Relaxed surfaces of SiS2 (I4122)

Miller indices refer to the conventional cell with roughly a = 5.4 Å, c = 42.2 Å. A slab's termination, or an adsorbate's site, needn't be the most stable one. Unless it was free, the lattice is the bulk crystal's, which may come from another functional.

A (101) slab (64 S and 32 Si atoms), relaxed in r2SCAN with the first 30 atoms held:
96
Lattice="10.5821 0 0 -2.6455 21.2662 0 0 0 24.2199" pbc="T T F"
Si 2.646 11.845 10.314
Si 7.937 11.845 10.314
S 4.193 2.593 10.367
S 9.484 2.593 10.367
S 1.323 5.077 10.737
S 6.614 5.077 10.737
Si 2.646 14.575 10.656
Si 7.937 14.575 10.656
S 3.744 7.576 10.992
S 9.035 7.576 10.992
S 1.501 10.326 11.277
S 6.792 10.326 11.277
S -1.442 13.075 11.575
S 3.849 13.075 11.575
S 1.384 15.538 12.11
S 6.675 15.538 12.11
S -1.442 18.001 12.645
S 3.849 18.001 12.645
S 1.501 20.75 12.943
S 6.792 20.75 12.943
S 1.098 2.235 13.228
S 6.389 2.235 13.228
S 3.968 4.733 13.483
S 9.259 4.733 13.483
Si 2.646 16.502 13.564
Si 7.937 16.502 13.564
S 1.547 7.217 13.853
S 6.838 7.217 13.853
Si 2.646 19.231 13.906
Si 7.937 19.231 13.906
S 6.424 16.149 7.337
S -1.525 18.577 7.546
S 4.049 18.691 7.456
S 4.198 0.142 7.609
S 9.52 0.135 7.689
S 1.02 2.971 7.895
S 6.29 2.976 7.876
S 3.948 5.413 8.223
S 9.241 5.407 8.224
Si 7.705 17.145 8.503
S 1.583 7.883 8.558
S 6.876 7.885 8.56
Si 2.742 20.002 8.616
Si 7.991 19.913 8.773
Si 5.282 1.448 8.946
Si 3.303 17.432 8.897
Si 0.028 1.414 8.972
S 3.757 10.623 8.968
S 9.063 10.616 8.982
Si -0.029 4.127 9.341
Si 5.26 4.147 9.34
S 6.78 13.346 9.356
S 1.473 13.374 9.362
S 4.115 15.638 9.422
Si 2.636 6.372 9.625
Si 7.936 6.372 9.619
S -1.417 15.958 9.646
S 1.688 18.421 9.708
S 6.807 18.583 9.901
S -1.387 21.249 9.949
S 3.856 21.246 9.906
Si 2.648 9.096 9.957
Si 7.942 9.097 9.961
Si 0.002 0.715 14.263
Si 5.296 0.712 14.259
S 3.904 9.828 14.27
S 9.148 9.83 14.315
S 1.516 12.493 14.319
S 6.978 12.654 14.512
Si 0 3.439 14.601
Si 5.281 3.437 14.595
S 3.873 15.119 14.574
S -1.176 15.438 14.798
Si 2.616 5.684 14.879
Si 7.906 5.662 14.88
S 1.489 17.731 14.863
S 6.764 17.703 14.858
Si 2.674 8.397 15.247
S 3.772 20.46 15.238
Si 7.927 8.362 15.275
Si 8.593 13.644 15.322
S -1.534 20.454 15.252
Si 2.7 11.164 15.447
Si 8.032 11.074 15.603
S 4.229 1.923 15.66
S 9.521 1.929 15.663
Si 2.414 13.931 15.717
S 1.305 4.404 15.996
S 6.592 4.396 15.996
S 3.667 6.839 16.323
S 8.934 6.834 16.346
S 1.584 9.675 16.531
S 6.843 9.668 16.611
S 3.767 12.499 16.674
S -1.242 12.385 16.764
S 1.133 14.927 16.884

A (100) slab (64 S and 32 Si atoms), relaxed in r2SCAN with the first 32 atoms held:
96
Lattice="5.291 0 0 0 42.2021 0 0 0 24.3021" pbc="T T F"
Si 0 1.387 10.828
Si 0 4.138 10.828
Si 2.646 6.412 10.828
Si 2.646 9.163 10.828
Si 2.646 11.938 10.828
Si 2.646 14.689 10.828
Si 0 38.064 10.828
Si 0 40.815 10.828
S 3.849 13.315 11.926
S 4.087 39.437 11.926
S 1.145 0 11.973
S 4.193 2.765 12.032
S 3.744 7.786 12.032
S 1.501 10.551 11.973
S 1.323 5.275 12.09
S 1.384 15.826 12.151
S 1.323 26.376 12.212
S 1.261 36.927 12.151
S 1.501 21.101 12.329
S 3.744 23.866 12.27
S 4.193 28.887 12.27
S 1.145 31.652 12.329
S 3.849 18.336 12.376
S 4.087 34.416 12.376
Si 2.646 16.963 13.474
Si 2.646 19.714 13.474
Si 2.646 22.488 13.474
Si 2.646 25.239 13.474
Si 0 27.513 13.474
Si 0 30.264 13.474
Si 0 33.039 13.474
Si 0 35.79 13.474
S 1.506 26.355 6.43
S 3.817 23.795 6.487
S 4.484 28.889 6.461
S 1.663 21.013 6.768
S 1.318 31.697 6.802
S 3.782 18.148 7.084
S 4.376 34.49 7.075
S 1.26 15.657 7.372
Si 2.797 25.191 7.707
Si 0.192 27.446 7.706
Si 2.795 22.448 7.821
Si 0.174 30.179 7.822
Si 2.741 19.686 8.08
Si 0.177 32.915 8.082
Si 2.498 16.928 8.331
Si 5.259 35.559 8.651
S 4.126 26.359 8.948
S 3.962 21.176 9.048
S 1.726 23.902 8.997
S 1.237 28.791 9.014
S 4.252 31.476 9.031
S 1.537 18.566 9.403
S 1.235 34.136 9.529
S 1.052 2.767 9.58
S 3.969 5.275 9.57
S 1.593 7.779 9.582
S 3.946 36.874 9.598
S 4.183 42.196 9.646
S 3.766 10.545 9.665
S 1.466 13.31 9.718
S 3.903 15.935 9.696
S 1.141 39.403 9.654
S 1.505 18.302 14.648
S 4.17 31.646 14.638
S 1.18 34.411 14.584
S 4.034 37.036 14.606
S 3.991 15.773 14.704
S 3.753 21.095 14.656
S 1.593 23.868 14.722
S 3.968 26.376 14.732
S 1.052 28.88 14.72
S 1.41 13.035 14.774
S 1.109 39.667 14.899
S 3.975 0.075 15.254
S 0.919 2.801 15.305
S 1.408 7.69 15.288
S 3.685 10.375 15.271
S 3.81 5.258 15.354
Si 2.677 14.458 15.651
Si 0.148 38.029 15.971
Si 2.469 11.814 16.22
Si 5.196 40.787 16.222
Si 5.141 1.347 16.481
Si 2.471 9.077 16.48
Si 5.14 4.09 16.595
Si 2.454 6.345 16.596
S 1.386 36.758 16.93
S 3.56 13.389 17.227
S 4.155 39.25 17.218
S 1.328 10.596 17.501
S 0.983 42.114 17.534
S 4.12 2.694 17.815
S 3.452 7.787 17.842
S 1.14 5.254 17.872

A (101) slab (32 S and 16 Si atoms), relaxed in r2SCAN with the first 16 atoms held:
48
Lattice="5.291 0 0 -2.6455 21.2662 0 0 0 23.6847" pbc="T T F"
Si 2.646 9.092 9.969
S -1.501 21.124 9.965
Si 2.646 11.845 10.314
S 4.193 2.593 10.367
S 1.323 5.077 10.737
Si 2.646 14.575 10.656
S 3.744 7.576 10.992
S 1.501 10.326 11.277
S -1.442 13.075 11.575
S 1.384 15.538 12.11
S -1.442 18.001 12.645
S 1.501 20.75 12.943
S 1.098 2.235 13.228
S 3.968 4.733 13.483
Si 2.646 16.502 13.564
S 1.547 7.217 13.853
S 1.214 15.961 7.339
S -1.648 18.55 7.441
S 4.155 0.147 7.678
S 1.043 2.91 7.928
S 3.971 5.398 8.225
Si 2.422 17.106 8.487
S 1.595 7.876 8.562
Si 2.584 19.869 8.705
Si -0.001 1.364 8.986
S 3.764 10.613 8.986
Si -0.012 4.102 9.334
S 1.461 13.347 9.388
Si 2.653 6.355 9.616
S -1.415 15.966 9.668
S 1.392 18.504 9.795
Si 2.655 19.233 13.91
Si 0 0.714 14.259
S 3.788 9.9 14.377
S 1.385 12.481 14.351
Si -0.004 3.434 14.595
S -1.315 15.166 14.634
Si 2.62 5.666 14.876
S 1.506 17.694 14.894
Si 2.604 8.366 15.289
S -1.532 20.46 15.258
Si 2.603 13.805 15.451
Si 2.507 11.095 15.564
S 4.229 1.929 15.665
S 1.301 4.406 15.997
S 3.647 6.848 16.342
S 1.43 9.605 16.599
S 3.524 12.506 16.838

A (112) slab (48 S and 24 Si atoms), relaxed in r2SCAN:
72
Lattice="7.4827 0 0 0 21.4302 0 0 0 25.2583" pbc="T T F"
S 2.095 7.66 6.704
S 3.735 20.853 7.186
S 4.042 5.143 7.818
S 1.304 13.285 7.928
S 0.486 4.763 8.1
Si 2.029 6.02 8.161
Si 2.007 8.78 8.469
S 3.432 10.413 8.593
S 0.209 9.99 8.695
S 5.547 2.096 8.787
S 5.124 17.893 8.822
S 1.876 18.172 8.821
Si 3.641 19.511 8.775
Si 3.862 0.836 8.859
S 2.286 2.217 8.961
Si 1.662 11.454 9.043
Si 3.976 3.553 9.155
Si 3.397 16.867 9.271
S 2.188 7.304 9.943
Si 1.429 14.044 9.88
S 3.449 15.017 10.098
S 7.32 15.381 10.245
S 5.873 7.114 10.352
S 3.806 20.756 10.441
S 1.673 12.325 11.036
S 0.02 20.192 11.012
S 3.975 4.157 11.245
S 0.078 4.299 11.448
Si 5.687 5.394 11.572
S 5.452 12.494 11.781
Si 5.644 8.068 12.245
Si 7.435 15.994 12.328
S 5.829 17.4 12.505
S 4.026 9.409 12.629
S 7.26 9.409 12.629
S 1.607 17.338 12.584
Si 0.001 18.738 12.577
Si 0.001 0.08 12.682
S 1.607 1.479 12.674
S 5.829 1.417 12.753
Si 7.435 2.823 12.931
Si 5.644 10.749 13.013
S 5.452 6.323 13.478
Si 5.687 13.423 13.687
S 0.078 14.519 13.81
S 3.975 14.661 14.013
S 1.673 6.492 14.222
S 0.02 20.056 14.247
S 3.806 19.491 14.817
S 5.873 11.704 14.906
S 7.32 3.436 15.014
S 3.449 3.801 15.16
S 2.188 11.513 15.315
Si 1.429 4.773 15.379
Si 3.397 1.95 15.988
Si 3.976 15.264 16.103
Si 1.662 7.364 16.215
S 2.286 16.6 16.297
S 1.876 0.646 16.437
S 5.124 0.925 16.436
Si 3.862 17.982 16.399
S 5.547 16.721 16.471
Si 3.641 20.736 16.483
S 0.209 8.827 16.563
S 3.432 8.404 16.665
Si 2.007 10.038 16.79
Si 2.029 12.798 17.097
S 0.486 14.054 17.158
S 1.304 5.532 17.331
S 4.042 13.674 17.44
S 3.735 19.395 18.072
S 2.095 11.157 18.554

A (110) slab (48 S and 24 Si atoms), relaxed in r2SCAN with the first 29 atoms held:
72
Lattice="7.4827 0 0 -3.7413 21.101 0 0 0 26.3202" pbc="T T F"
S 3.741 0 10.601
S 1.796 7.786 11.978
S 1.945 13.315 11.978
S 5.369 2.765 12.146
S -1.628 18.336 12.146
Si 3.741 1.387 12.221
Si 3.741 4.138 12.221
Si 0 16.963 12.221
Si 0 19.714 12.221
S 2.114 2.765 12.295
S 1.628 18.336 12.295
S 5.687 7.786 12.464
S -1.945 13.315 12.464
S 3.741 0 13.84
S 3.785 5.275 14.048
S -0.043 15.826 14.048
S -0.043 5.275 14.135
Si 5.612 6.412 14.091
Si 5.612 9.163 14.091
S -0.251 10.551 14.091
S 3.993 10.551 14.091
Si -1.871 11.938 14.091
Si -1.871 14.689 14.091
S 3.785 15.826 14.135
S 0 0 14.343
S 5.537 7.786 15.719
S -1.796 13.315 15.719
S 1.628 2.765 15.887
S 2.114 18.336 15.887
S 0 0 6.667
Si 0.16 1.363 8.299
S 6.166 2.912 8.309
S -2.424 18.189 8.309
Si 3.581 19.738 8.299
S 1.937 2.554 8.409
S 1.805 18.547 8.409
Si 0.44 4.057 8.657
S 2.065 7.752 8.725
S 1.676 13.349 8.725
Si 3.302 17.044 8.657
S 0 0 9.923
Si 1.899 9.162 10.338
S 0.253 10.515 10.285
S 3.488 10.586 10.285
Si 1.843 11.94 10.338
S 0.234 5.209 10.412
S 3.803 5.258 10.372
Si 2.028 6.425 10.386
Si 1.713 14.677 10.386
S -0.061 15.843 10.372
S 3.507 15.892 10.412
Si -0.001 1.385 15.969
Si -0.033 4.127 15.98
Si 3.774 16.974 15.98
Si 3.742 19.716 15.969
S 5.837 2.734 16.059
S -2.096 18.367 16.059
S 1.763 7.976 16.18
S 1.978 13.125 16.18
S 0 0 17.583
S 3.385 5.144 17.554
S 0.356 15.957 17.554
S -0.125 5.354 17.696
Si 1.781 6.395 17.659
Si 1.96 14.706 17.659
S 3.866 15.748 17.696
Si 1.8 9.166 17.942
Si 1.942 11.935 17.942
S 3.49 10.473 18.063
S 0.251 10.628 18.063
S 1.709 7.649 19.416
S 2.033 13.452 19.416
